Relaxed structures from a DFT study of interstitial F in Ge (Fd-3m); at the measured lattice

They can include metastable forms, forms that only their symmetry keeps from distorting, and reference structures, such as a clean host or a free molecule. Many lattices were held, and may come from another functional. Learned potentials proposed many of the starting structures, and made any amorphous part.

A supercell with the defect (1 F and 64 Ge atoms, charge +1), relaxed in r2SCAN:
65
Lattice="-11.3141 0.0001 0 -0.0001 11.3155 0 0 0 -11.3156" pbc="T T T"
Ge -5.005 0.731 -10.661
Ge -10.603 0.71 -10.619
Ge -2.114 3.518 -10.598
Ge -7.762 3.552 -10.586
Ge -10.61 6.383 -10.58
Ge -4.951 6.357 -10.607
Ge -7.777 9.195 -10.617
Ge -2.143 9.175 -10.637
Ge -3.649 10.568 -9.309
Ge -6.346 2.144 -9.182
Ge -0.698 2.095 -9.189
Ge -9.209 4.938 -9.184
Ge -3.534 4.935 -9.203
Ge -6.387 7.759 -9.204
Ge -0.727 7.782 -9.197
Ge -9.174 10.635 -9.213
Ge -2.261 0.677 -7.937
Ge -7.752 0.707 -7.781
Ge -10.617 3.521 -7.758
Ge -4.921 3.533 -7.754
Ge -7.788 6.347 -7.778
Ge -2.126 6.343 -7.785
Ge -10.547 9.161 -7.819
Ge -4.973 9.164 -7.795
Ge -1.068 10.27 -6.718
Ge -3.511 2.086 -6.361
Ge -9.086 2.203 -6.379
Ge -6.341 4.966 -6.374
Ge -0.701 4.951 -6.361
Ge -3.588 7.714 -6.384
Ge -6.349 10.605 -6.376
Ge -9.185 7.758 -6.345
F -0.382 0.379 -5.655
Ge -4.951 0.701 -4.955
Ge -2.086 3.512 -4.954
Ge -7.757 9.187 -4.97
Ge -7.715 3.588 -4.932
Ge -10.604 6.349 -4.939
Ge -4.966 6.342 -4.941
Ge -2.203 9.086 -4.938
Ge -10.269 1.069 -4.598
Ge -3.533 4.922 -3.561
Ge -3.52 10.618 -3.558
Ge -6.342 2.127 -3.53
Ge -9.163 4.974 -3.521
Ge -6.346 7.79 -3.537
Ge -0.708 7.754 -3.536
Ge -9.159 10.549 -3.496
Ge -0.676 2.263 -3.379
Ge -7.781 0.727 -2.118
Ge -2.095 0.698 -2.127
Ge -4.935 3.534 -2.113
Ge -2.144 6.347 -2.133
Ge -7.758 6.387 -2.112
Ge -10.634 9.176 -2.103
Ge -4.936 9.21 -2.132
Ge -10.566 3.65 -2.006
Ge -9.173 2.143 -0.678
Ge -3.518 2.114 -0.718
Ge -6.356 4.952 -0.709
Ge -0.731 5.006 -0.654
Ge -9.195 7.778 -0.699
Ge -3.551 7.764 -0.729
Ge -6.381 10.611 -0.735
Ge -0.71 10.605 -0.697

A supercell with the defect (1 F and 64 Ge atoms, charge +1), relaxed in HSE06:
65
Lattice="-11.3141 0.0001 0 -0.0001 11.3155 0 0 0 -11.3156" pbc="T T T"
Ge -5.001 0.725 -10.656
Ge -10.608 0.711 -10.616
Ge -7.766 3.546 -10.591
Ge -2.119 3.526 -10.601
Ge -10.603 6.375 -10.588
Ge -4.953 6.361 -10.608
Ge -7.781 9.196 -10.612
Ge -2.138 9.179 -10.633
Ge -3.638 10.572 -9.299
Ge -6.353 2.136 -9.186
Ge -0.701 2.106 -9.193
Ge -9.198 4.943 -9.186
Ge -3.537 4.941 -9.201
Ge -6.38 7.768 -9.203
Ge -0.725 7.77 -9.209
Ge -9.181 10.635 -9.21
Ge -2.255 0.687 -7.926
Ge -7.76 0.706 -7.776
Ge -10.616 3.53 -7.764
Ge -4.929 3.53 -7.763
Ge -2.13 6.347 -7.783
Ge -7.782 6.354 -7.777
Ge -10.554 9.146 -7.833
Ge -4.971 9.172 -7.789
Ge -1.072 10.258 -6.724
Ge -3.519 2.093 -6.36
Ge -9.087 2.211 -6.38
Ge -6.339 4.966 -6.376
Ge -0.704 4.954 -6.364
Ge -3.592 7.716 -6.38
Ge -6.353 10.608 -6.372
Ge -9.186 7.762 -6.349
F -0.314 0.313 -5.656
Ge -4.954 0.704 -4.951
Ge -2.093 3.519 -4.955
Ge -7.761 9.187 -4.967
Ge -7.715 3.592 -4.935
Ge -4.966 6.34 -4.94
Ge -10.606 6.353 -4.944
Ge -2.211 9.087 -4.935
Ge -10.257 1.072 -4.591
Ge -3.53 4.93 -3.553
Ge -3.529 10.617 -3.552
Ge -6.347 2.13 -3.532
Ge -9.17 4.971 -3.527
Ge -6.353 7.783 -3.538
Ge -0.706 7.761 -3.54
Ge -9.144 10.555 -3.482
Ge -0.687 2.255 -3.389
Ge -7.768 0.725 -2.107
Ge -2.105 0.701 -2.123
Ge -4.941 3.538 -2.115
Ge -7.767 6.381 -2.113
Ge -2.135 6.354 -2.129
Ge -10.633 9.183 -2.106
Ge -4.942 9.199 -2.13
Ge -10.571 3.638 -2.017
Ge -9.178 2.138 -0.683
Ge -3.526 2.119 -0.715
Ge -6.36 4.954 -0.708
Ge -0.724 5.001 -0.659
Ge -9.195 7.782 -0.703
Ge -3.545 7.767 -0.725
Ge -6.374 10.604 -0.728
Ge -0.711 10.61 -0.7

A supercell with the defect (1 F and 64 Ge atoms, charge +1), relaxed in PBEsol:
65
Lattice="-11.3141 0.0001 0 -0.0001 11.3155 0 0 0 -11.3156" pbc="T T T"
Ge -5.013 0.731 -10.669
Ge -10.608 0.711 -10.617
Ge -7.763 3.545 -10.593
Ge -2.116 3.521 -10.598
Ge -10.606 6.387 -10.572
Ge -4.951 6.358 -10.607
Ge -7.772 9.191 -10.616
Ge -2.136 9.177 -10.632
Ge -3.653 10.568 -9.317
Ge -6.346 2.144 -9.184
Ge -0.698 2.102 -9.188
Ge -9.2 4.937 -9.188
Ge -3.534 4.939 -9.202
Ge -6.376 7.764 -9.199
Ge -0.72 7.794 -9.185
Ge -9.171 10.635 -9.22
Ge -2.266 0.679 -7.943
Ge -7.752 0.703 -7.784
Ge -10.612 3.526 -7.76
Ge -4.92 3.531 -7.755
Ge -7.781 6.346 -7.781
Ge -2.124 6.346 -7.785
Ge -10.532 9.172 -7.808
Ge -4.963 9.168 -7.786
Ge -1.07 10.269 -6.718
Ge -3.511 2.085 -6.36
Ge -9.084 2.198 -6.385
Ge -6.338 4.964 -6.375
Ge -0.701 4.952 -6.363
Ge -3.582 7.714 -6.378
Ge -6.348 10.606 -6.374
Ge -9.178 7.752 -6.345
F -0.431 0.429 -5.655
Ge -4.952 0.701 -4.952
Ge -2.085 3.511 -4.955
Ge -7.751 9.179 -4.97
Ge -7.713 3.582 -4.937
Ge -10.604 6.349 -4.941
Ge -4.964 6.339 -4.941
Ge -2.198 9.085 -4.931
Ge -10.268 1.07 -4.597
Ge -3.53 4.92 -3.56
Ge -3.525 10.613 -3.556
Ge -6.345 2.124 -3.53
Ge -9.166 4.964 -3.53
Ge -6.345 7.782 -3.534
Ge -0.703 7.753 -3.531
Ge -9.171 10.534 -3.508
Ge -0.679 2.267 -3.372
Ge -7.793 0.72 -2.131
Ge -2.101 0.698 -2.128
Ge -4.938 3.534 -2.113
Ge -2.143 6.347 -2.131
Ge -7.763 6.377 -2.117
Ge -10.634 9.173 -2.095
Ge -4.936 9.202 -2.127
Ge -10.566 3.654 -1.998
Ge -9.176 2.136 -0.684
Ge -3.52 2.116 -0.718
Ge -6.357 4.952 -0.709
Ge -9.19 7.773 -0.7
Ge -3.544 7.764 -0.723
Ge -6.386 10.607 -0.743
Ge -0.711 10.609 -0.699
Ge -0.731 5.014 -0.646

A supercell with the defect (1 F and 64 Ge atoms, charge +1), relaxed in RPBE:
65
Lattice="-11.3141 0.0001 0 -0.0001 11.3155 0 0 0 -11.3156" pbc="T T T"
Ge -5.021 0.735 -10.678
Ge -10.608 0.713 -10.619
Ge -7.761 3.543 -10.592
Ge -2.114 3.518 -10.597
Ge -10.606 6.394 -10.565
Ge -4.951 6.358 -10.607
Ge -7.771 9.19 -10.618
Ge -2.134 9.174 -10.631
Ge -3.666 10.562 -9.33
Ge -6.342 2.146 -9.181
Ge -0.7 2.097 -9.185
Ge -9.204 4.932 -9.189
Ge -3.532 4.94 -9.203
Ge -6.377 7.763 -9.198
Ge -0.714 7.803 -9.174
Ge -9.168 10.638 -9.224
Ge -2.277 0.674 -7.956
Ge -7.749 0.702 -7.787
Ge -10.615 3.522 -7.759
Ge -4.913 3.531 -7.753
Ge -7.783 6.342 -7.785
Ge -2.121 6.348 -7.786
Ge -10.52 9.182 -7.799
Ge -4.963 9.165 -7.785
Ge -1.075 10.266 -6.725
Ge -3.506 2.081 -6.361
Ge -9.083 2.195 -6.389
Ge -6.337 4.964 -6.378
Ge -0.702 4.952 -6.362
Ge -3.581 7.712 -6.376
Ge -6.347 10.605 -6.375
Ge -9.175 7.748 -6.343
F -0.464 0.462 -5.656
Ge -4.951 0.702 -4.953
Ge -2.081 3.507 -4.954
Ge -7.747 9.176 -4.972
Ge -7.711 3.581 -4.939
Ge -10.604 6.348 -4.941
Ge -4.964 6.338 -4.938
Ge -2.195 9.084 -4.927
Ge -10.265 1.075 -4.591
Ge -3.531 4.914 -3.562
Ge -3.521 10.616 -3.557
Ge -6.347 2.122 -3.53
Ge -9.164 4.963 -3.53
Ge -0.702 7.75 -3.529
Ge -6.341 7.784 -3.531
Ge -9.18 10.522 -3.517
Ge -0.673 2.278 -3.359
Ge -7.802 0.714 -2.142
Ge -2.097 0.7 -2.131
Ge -4.939 3.532 -2.113
Ge -2.145 6.343 -2.134
Ge -7.762 6.378 -2.118
Ge -10.637 9.17 -2.092
Ge -4.931 9.206 -2.126
Ge -10.561 3.667 -1.986
Ge -6.392 10.607 -0.751
Ge -9.173 2.134 -0.685
Ge -3.517 2.114 -0.719
Ge -6.357 4.952 -0.709
Ge -9.189 7.772 -0.698
Ge -3.543 7.762 -0.723
Ge -0.712 10.609 -0.697
Ge -0.735 5.022 -0.637
